Relaxed structures: Pm-3n V3Sn(100) on P6/mmm YGa2(0001)

3 cells of V3Sn(100) on 5 of YGa2(0001), with [011] along [1-100]; the film is strained by +3.5% and −0.4% in the plane and −1.1% along its normal. The learned potential PET-MAD placed the film on the substrate, for up to three pairs of terminations. DFT then relaxed up to 6 Å on each side of the interface, with the rest of the substrate held and the rest of the film rigid, and the same atoms of each slab alone.

The interface (30 Ga, 15 Sn, 45 V and 15 Y atoms), relaxed in r2SCAN+rVV10:
105
Lattice="0 7.2119 0 -10.4095 -3.606 0 0 0 35.84" pbc="T T F"
Y -8.336 -0.003 6.601
Y -4.172 -0.003 6.601
Y -0.008 -0.003 6.601
Y -6.254 3.603 6.601
Y -2.09 3.602 6.601
Ga -8.33 -2.406 8.496
Ga -6.248 -1.205 8.503
Ga -6.248 1.2 8.496
Ga -2.085 1.2 8.496
Ga -8.33 2.401 8.503
Ga -4.166 2.401 8.503
Ga -0.002 2.401 8.503
Ga -4.167 4.806 8.496
Ga -0.003 4.806 8.496
Ga -2.084 6.006 8.503
Y -8.328 -0.003 10.554
Y -4.165 -0.003 10.554
Y -6.246 3.603 10.554
Y -2.083 3.603 10.554
Y -0.001 7.209 10.554
Ga -8.338 -2.411 12.424
Ga -0.013 4.808 12.411
Ga -6.245 1.203 12.473
Ga -2.096 1.196 12.485
Ga -4.147 4.805 12.492
Ga -6.229 -1.205 12.601
Ga -4.159 2.398 12.641
Ga -0.024 2.413 12.68
Ga -2.086 6.001 12.684
Ga -8.342 2.396 12.804
Y -8.308 -0.209 14.561
Y -0.152 0.079 14.585
Y -6.107 3.687 14.572
Y -4.161 0.005 14.664
Y -2.099 3.62 14.685
Ga -8.379 2.388 15.674
Ga -10.318 -1.144 16.507
Ga -6.333 1.294 16.481
Ga -4.177 4.824 16.53
Ga -8.28 -2.484 16.643
Ga -2.107 1.191 16.578
Ga -6.299 -1.203 16.696
Ga -10.331 1.287 16.824
Ga -4.181 2.425 16.809
Ga -2.091 6.028 16.972
V -4.497 -0.026 18.057
V -1.72 3.208 18.146
V -8.665 2.754 18.168
V -5.954 4.11 18.911
Sn -10.232 -2.323 19.17
V -7.533 -1.534 19.215
V -9.44 0.367 19.185
Sn -6.731 1.257 19.248
V -2.448 0.509 19.268
V -0.591 5.803 19.277
Sn -3.318 5.033 19.388
V -4.131 2.351 19.506
V -8.46 3.13 20.434
V -1.554 3.143 20.396
V -4.999 -0.4 20.458
V -9.277 -1.434 21.649
V -7.529 0.295 21.706
V -0.559 0.325 21.689
Sn -10.134 1.258 21.692
V -5.806 2.187 21.698
Sn -6.645 4.865 21.658
Sn -3.184 1.268 21.76
V -4.065 3.913 21.753
V -2.322 5.86 21.764
V -4.962 -0.515 22.924
V -8.435 3.095 22.906
V -1.469 3.102 22.945
Sn -10.145 -2.315 24.129
V -7.535 -1.367 24.127
V -9.288 0.341 24.127
V -2.348 0.341 24.127
Sn -6.675 1.291 24.129
V -4.065 2.239 24.127
V -5.818 3.947 24.127
Sn -3.206 4.897 24.129
V -0.595 5.845 24.127
V -4.958 -0.53 25.379
V -8.428 3.076 25.379
V -1.488 3.076 25.379
Sn -10.169 1.281 26.509
Sn -3.229 1.281 26.509
Sn -6.699 4.887 26.509
V -9.336 -1.406 26.601
V -7.527 0.367 26.581
V -0.587 0.367 26.581
V -5.866 2.2 26.601
V -4.057 3.973 26.581
V -2.397 5.806 26.601
V -4.969 -0.519 27.779
V -8.439 3.087 27.779
V -1.499 3.087 27.779
V -9.207 0.153 28.741
V -2.267 0.153 28.741
V -5.737 3.759 28.741
V -7.653 -1.234 28.766
V -4.183 2.372 28.766
V -0.713 5.978 28.766
Sn -10.178 -2.333 29.251
Sn -6.708 1.273 29.251
Sn -3.238 4.879 29.251

The strained slab of Pm-3n V3Sn(100) alone (15 Sn and 45 V atoms), relaxed in r2SCAN+rVV10:
60
Lattice="0 7.2119 0 -10.4095 -3.606 0 0 0 25.6" pbc="T T F"
V -4.22 0.239 7.237
V -2.351 2.323 7.236
V -8.487 3.081 7.307
Sn -10.243 -2.208 8.039
Sn -6.738 1.153 8.044
Sn -3.289 4.886 8.026
V -9.381 0.497 8.447
V -6.082 3.988 8.382
V -0.49 5.771 8.377
V -7.609 -1.551 8.451
V -2.333 0.297 8.561
V -4.231 2.26 8.562
V -4.991 -0.533 9.412
V -8.485 3.086 9.444
V -1.565 3.105 9.406
V -9.332 -1.373 10.677
V -7.627 0.346 10.705
V -0.647 0.357 10.693
V -5.907 2.217 10.675
V -4.087 3.957 10.708
V -2.466 5.829 10.69
Sn -6.72 -2.318 10.829
Sn -10.247 1.283 10.829
Sn -3.278 1.284 10.845
V -4.992 -0.52 11.976
V -8.484 3.086 12.013
V -1.567 3.085 11.975
Sn -10.197 -2.302 13.184
V -7.586 -1.354 13.182
V -9.339 0.354 13.182
V -2.399 0.354 13.182
Sn -6.727 1.304 13.184
V -4.116 2.252 13.182
V -5.869 3.96 13.182
Sn -3.257 4.91 13.184
V -0.646 5.858 13.182
V -5.009 -0.517 14.434
V -8.479 3.089 14.434
V -1.539 3.089 14.434
Sn -6.75 -2.312 15.564
V -7.578 0.38 15.636
V -0.638 0.38 15.636
Sn -10.22 1.294 15.564
Sn -3.281 1.294 15.564
V -4.108 3.986 15.636
V -9.387 -1.393 15.656
V -5.918 2.213 15.656
V -2.448 5.819 15.656
V -5.02 -0.506 16.834
V -8.49 3.1 16.834
V -1.55 3.1 16.834
V -7.704 -1.22 17.821
V -9.258 0.166 17.796
V -2.318 0.166 17.796
V -4.234 2.386 17.821
V -5.788 3.772 17.796
V -0.764 5.992 17.821
Sn -10.229 -2.319 18.306
Sn -6.759 1.287 18.306
Sn -3.289 4.893 18.306

The interface (30 Ga, 15 Sn, 45 V and 15 Y atoms), relaxed in r2SCAN+rVV10:
105
Lattice="0 7.2119 0 -10.4095 -3.606 0 0 0 36" pbc="T T F"
Ga -8.332 -2.408 6.515
Ga -6.25 -1.207 6.521
Ga -6.25 1.198 6.515
Ga -2.087 1.198 6.515
Ga -8.332 2.399 6.521
Ga -4.168 2.399 6.521
Ga -0.004 2.399 6.521
Ga -4.168 4.804 6.515
Ga -0.005 4.804 6.515
Ga -2.086 6.005 6.521
Y -8.328 -0.003 8.334
Y -4.164 -0.003 8.334
Y -6.246 3.603 8.334
Y -2.082 3.603 8.334
Y 0 7.209 8.334
Ga -8.329 -2.405 10.37
Ga -6.247 -1.204 10.385
Ga -6.247 1.201 10.37
Ga -2.083 1.201 10.37
Ga -8.329 2.402 10.385
Ga -4.165 2.402 10.385
Ga -0.001 2.402 10.385
Ga -4.165 4.807 10.37
Ga -0.001 4.807 10.37
Ga -2.083 6.008 10.385
Y -8.34 0.008 12.374
Y -4.145 -0.007 12.402
Y -0.033 0.007 12.381
Y -6.225 3.598 12.376
Y -2.098 3.62 12.412
Ga -8.34 -2.385 14.385
Ga -6.247 -1.227 14.422
Ga -6.24 1.178 14.448
Ga -8.332 2.424 14.387
Ga -2.093 1.216 14.463
Ga -4.147 2.378 14.517
Ga -0.032 2.447 14.485
Ga -4.152 4.787 14.502
Ga -0.031 4.861 14.495
Ga -2.109 6.042 14.518
Y -8.364 0.048 16.348
Y -10.309 -3.476 16.432
Y -6.244 3.532 16.365
Y -4.394 -0.161 16.652
Y -2.006 3.724 16.725
Sn -6.875 -1.67 18.705
Sn -10.367 1.731 18.744
Sn -3.475 1.856 18.804
V -4.221 4.616 19.039
V -2.542 6.29 19.041
V -9.553 -0.911 19.088
V -7.786 0.939 19.177
V -0.913 0.907 19.156
V -5.992 2.895 19.224
V -8.516 3.518 19.982
V -4.982 -0.099 20.127
V -1.575 3.472 20.071
V -9.353 0.748 21.204
V -2.421 0.761 21.238
V -5.88 4.397 21.206
Sn -10.194 -1.921 21.439
V -7.588 -0.954 21.361
V -4.11 2.669 21.401
Sn -3.245 5.308 21.427
V -0.641 6.249 21.367
Sn -6.718 1.698 21.453
V -4.993 -0.114 22.589
V -8.462 3.49 22.567
V -1.527 3.488 22.595
Sn -6.672 -1.968 23.796
V -9.281 -1.02 23.798
V -7.531 0.692 23.797
V -0.591 0.692 23.797
Sn -10.142 1.638 23.796
Sn -3.202 1.638 23.796
V -5.811 2.586 23.798
V -4.061 4.298 23.797
V -2.341 6.192 23.798
V -4.937 -0.166 24.989
V -8.406 3.44 24.989
V -1.467 3.44 24.989
Sn -10.14 -1.97 26.155
V -7.533 -1.021 26.247
V -9.277 0.686 26.242
V -2.337 0.686 26.242
Sn -6.67 1.636 26.155
V -4.063 2.585 26.247
V -5.807 4.292 26.242
Sn -3.2 5.242 26.155
V -0.593 6.191 26.247
V -4.936 -0.165 27.519
V -8.406 3.441 27.519
V -1.466 3.441 27.519
V -9.365 -1.122 28.567
V -7.435 0.786 28.566
V -0.495 0.786 28.566
V -5.895 2.484 28.567
V -3.965 4.392 28.566
V -2.425 6.09 28.567
Sn -6.663 -1.971 28.785
Sn -10.133 1.635 28.785
Sn -3.193 1.635 28.785
V -4.953 -0.143 29.63
V -8.422 3.463 29.63
V -1.483 3.463 29.63

The strained slab of Pm-3n V3Sn(100) alone (15 Sn and 45 V atoms), relaxed in r2SCAN+rVV10:
60
Lattice="0 7.2119 0 -10.4095 -3.606 0 0 0 24" pbc="T T F"
Sn -6.854 -1.804 6.477
Sn -10.32 1.81 6.483
Sn -3.387 1.799 6.479
V -9.32 -0.698 7.022
V -2.384 -0.711 7.015
V -7.833 0.726 7.011
V -0.903 0.73 7.012
V -5.867 2.884 7.005
V -4.382 4.315 7.023
V -5.108 -0.024 7.929
V -8.565 3.587 7.935
V -1.632 3.586 7.925
V -7.638 -0.871 9.13
V -9.487 0.863 9.116
V -2.54 0.854 9.115
V -4.172 2.736 9.13
V -6.019 4.462 9.115
V -0.705 6.35 9.135
Sn -10.293 -1.81 9.258
Sn -6.825 1.792 9.261
Sn -3.356 5.399 9.258
V -5.095 -0.015 10.394
V -8.563 3.594 10.39
V -1.623 3.593 10.393
Sn -6.825 -1.819 11.63
V -9.434 -0.87 11.632
V -7.683 0.842 11.631
V -0.744 0.842 11.631
Sn -10.295 1.787 11.63
Sn -3.355 1.787 11.63
V -5.964 2.736 11.632
V -4.213 4.447 11.631
V -2.494 6.341 11.632
V -5.089 -0.016 12.823
V -8.559 3.59 12.823
V -1.62 3.59 12.823
Sn -10.293 -1.82 13.989
Sn -6.823 1.786 13.989
Sn -3.353 5.392 13.989
V -7.686 -0.871 14.081
V -9.43 0.835 14.075
V -2.49 0.835 14.075
V -4.216 2.735 14.081
V -5.96 4.441 14.075
V -0.746 6.34 14.081
V -5.089 -0.015 15.353
V -8.559 3.591 15.353
V -1.619 3.591 15.353
V -9.518 -0.972 16.401
V -7.587 0.935 16.399
V -0.648 0.935 16.399
V -6.048 2.634 16.401
V -4.118 4.541 16.399
V -2.578 6.24 16.401
Sn -6.816 -1.822 16.619
Sn -10.286 1.784 16.619
Sn -3.346 1.784 16.619
V -5.106 0.007 17.464
V -8.575 3.613 17.464
V -1.636 3.613 17.464

The interface (30 Ga, 15 Sn, 45 V and 15 Y atoms), relaxed in r2SCAN+rVV10:
105
Lattice="0 7.2119 0 -10.4095 -3.606 0 0 0 35.84" pbc="T T F"
Ga -8.332 -2.408 6.556
Ga -6.25 -1.207 6.561
Ga -6.25 1.198 6.556
Ga -2.087 1.198 6.556
Ga -8.332 2.399 6.561
Ga -4.168 2.399 6.561
Ga -0.004 2.399 6.561
Ga -4.168 4.804 6.556
Ga -0.005 4.804 6.556
Ga -2.086 6.005 6.561
Y -8.328 -0.003 8.375
Y -4.164 -0.003 8.375
Y -6.246 3.603 8.375
Y -2.082 3.603 8.375
Y 0 7.209 8.375
Ga -8.329 -2.405 10.41
Ga -6.247 -1.204 10.425
Ga -6.247 1.201 10.41
Ga -2.083 1.201 10.41
Ga -8.329 2.402 10.425
Ga -4.165 2.402 10.425
Ga -0.001 2.402 10.425
Ga -4.165 4.807 10.41
Ga -0.001 4.807 10.41
Ga -2.083 6.008 10.425
Y -8.331 -0.001 12.403
Y -4.147 0.001 12.443
Y -0.021 0.001 12.422
Y -6.236 3.604 12.428
Y -2.095 3.601 12.445
Ga -4.16 4.754 14.348
Ga -8.34 -2.374 14.436
Ga -6.215 1.219 14.367
Ga -2.11 1.201 14.365
Ga -0.008 4.818 14.396
Ga -6.239 -1.194 14.471
Ga -8.32 2.408 14.452
Ga -0.011 2.411 14.525
Ga -2.1 6.013 14.748
Ga -4.169 2.368 14.997
Y -8.271 0.143 16.453
Y -10.31 3.616 16.478
Y -1.946 3.561 16.524
Y -6.412 3.718 16.452
Y -4.317 -0.245 16.58
V -4.297 2.475 18.231
V -8.428 -1.969 18.447
V -1.437 5.631 18.531
Sn -10.084 0.08 19.157
V -5.939 -0.916 19.414
Sn -3.268 0.164 19.39
V -7.478 0.936 19.44
V -9.249 2.808 19.414
Sn -6.558 3.576 19.42
V -3.965 4.62 19.382
V -0.523 0.992 19.467
V -2.295 2.819 19.518
V -8.333 -1.706 20.536
V -1.382 5.562 20.527
V -4.824 1.955 20.619
V -9.195 1.056 21.713
Sn -6.584 0.127 21.848
V -2.283 1.118 21.795
V -0.51 2.791 21.804
V -5.723 4.688 21.794
Sn -10.063 -3.485 21.866
V -3.995 -0.8 21.881
V -7.466 2.772 21.875
Sn -3.14 3.766 21.868
V -1.402 5.539 23.044
V -8.337 -1.678 23.06
V -4.847 1.938 23.055
V -5.688 -0.771 24.249
V -7.405 1.127 24.249
V -0.465 1.127 24.249
V -9.158 2.835 24.249
V -2.218 2.835 24.249
V -3.935 4.733 24.249
Sn -10.015 0.179 24.251
Sn -3.076 0.179 24.251
Sn -6.545 3.785 24.251
V -8.298 -1.642 25.501
V -4.828 1.964 25.501
V -1.358 5.57 25.501
Sn -10.039 -3.437 26.631
Sn -6.569 0.169 26.631
Sn -3.099 3.775 26.631
V -3.927 -0.745 26.703
V -9.206 1.088 26.723
V -2.267 1.088 26.723
V -7.397 2.861 26.703
V -0.457 2.861 26.703
V -5.736 4.694 26.723
V -8.309 -1.631 27.902
V -4.839 1.975 27.902
V -1.369 5.581 27.902
V -5.607 -0.959 28.863
V -7.523 1.261 28.888
V -0.583 1.261 28.888
V -9.077 2.647 28.863
V -2.137 2.647 28.863
V -4.053 4.867 28.888
Sn -10.048 0.162 29.373
Sn -3.108 0.162 29.373
Sn -6.578 3.768 29.373
